Relaxed crystal structures

Gd3Sc2Ga3O12 (Ia-3d), relaxed in r2SCAN:
{"group": "Ia-3d", "cell": {"a": 12.574}, "sites": [["Gd", "24c", 0.125, 0, 0.25], ["Sc", "16a", 0, 0, 0], ["Ga", "24d", 0.375, 0, 0.25], ["O", "96h", 0.0292, 0.0573, 0.654]]}

Sc2VO5 (P1), relaxed in r2SCAN:
{"group": "P1", "cell": {"a": 7.769, "b": 7.774, "c": 9.067, "alpha": 114.48, "beta": 115.21, "gamma": 90.12}, "sites": [["Sc", "1a", 0, 0, 0], ["Sc", "1a", 0.0258, 0.1971, 0.72], ["Sc", "1a", 0.1823, 0.9186, 0.3827], ["Sc", "1a", 0.2189, 0.6588, 0.0197], ["Sc", "1a", 0.2793, 0.5144, 0.3858], ["Sc", "1a", 0.3742, 0.4235, 0.7262], ["Sc", "1a", 0.5105, 0.1472, 0.3435], ["Sc", "1a", 0.7587, 0.5497, 0.711], ["Sc", "1a", 0.8575, 0.3941, 0.0159], ["Sc", "1a", 0.9213, 0.2491, 0.3535], ["V", "1a", 0.175, 0.7809, 0.7046], ["V", "1a", 0.4488, 0.2422, 0.0306], ["V", "1a", 0.5882, 0.9735, 0.6971], ["V", "1a", 0.6493, 0.8267, 0.035], ["V", "1a", 0.7236, 0.6991, 0.3674], ["O", "1a", 0.0199, 0.7361, 0.8131], ["O", "1a", 0.0284, 0.28, 0.1876], ["O", "1a", 0.137, 0.5091, 0.5405], ["O", "1a", 0.1422, 0.6323, 0.2136], ["O", "1a", 0.1481, 0.1782, 0.5483], ["O", "1a", 0.2178, 0.0541, 0.8626], ["O", "1a", 0.2444, 0.9527, 0.1834], ["O", "1a", 0.3061, 0.4029, 0.9175], ["O", "1a", 0.3267, 0.8185, 0.5888], ["O", "1a", 0.3815, 0.7251, 0.8821], ["O", "1a", 0.3951, 0.332, 0.2137], ["O", "1a", 0.4722, 0.3942, 0.5414], ["O", "1a", 0.4966, 0.031, 0.5161], ["O", "1a", 0.5702, 0.1988, 0.8768], ["O", "1a", 0.5853, 0.7954, 0.2269], ["O", "1a", 0.6076, 0.0918, 0.1422], ["O", "1a", 0.6252, 0.6927, 0.5034], ["O", "1a", 0.6741, 0.5602, 0.9171], ["O", "1a", 0.7024, 0.8447, 0.8486], ["O", "1a", 0.7398, 0.4713, 0.233], ["O", "1a", 0.7982, 0.28, 0.5194], ["O", "1a", 0.857, 0.11, 0.815], ["O", "1a", 0.9125, 0.9452, 0.1942], ["O", "1a", 0.9532, 0.8454, 0.5068], ["O", "1a", 0.965, 0.4496, 0.8673]]}
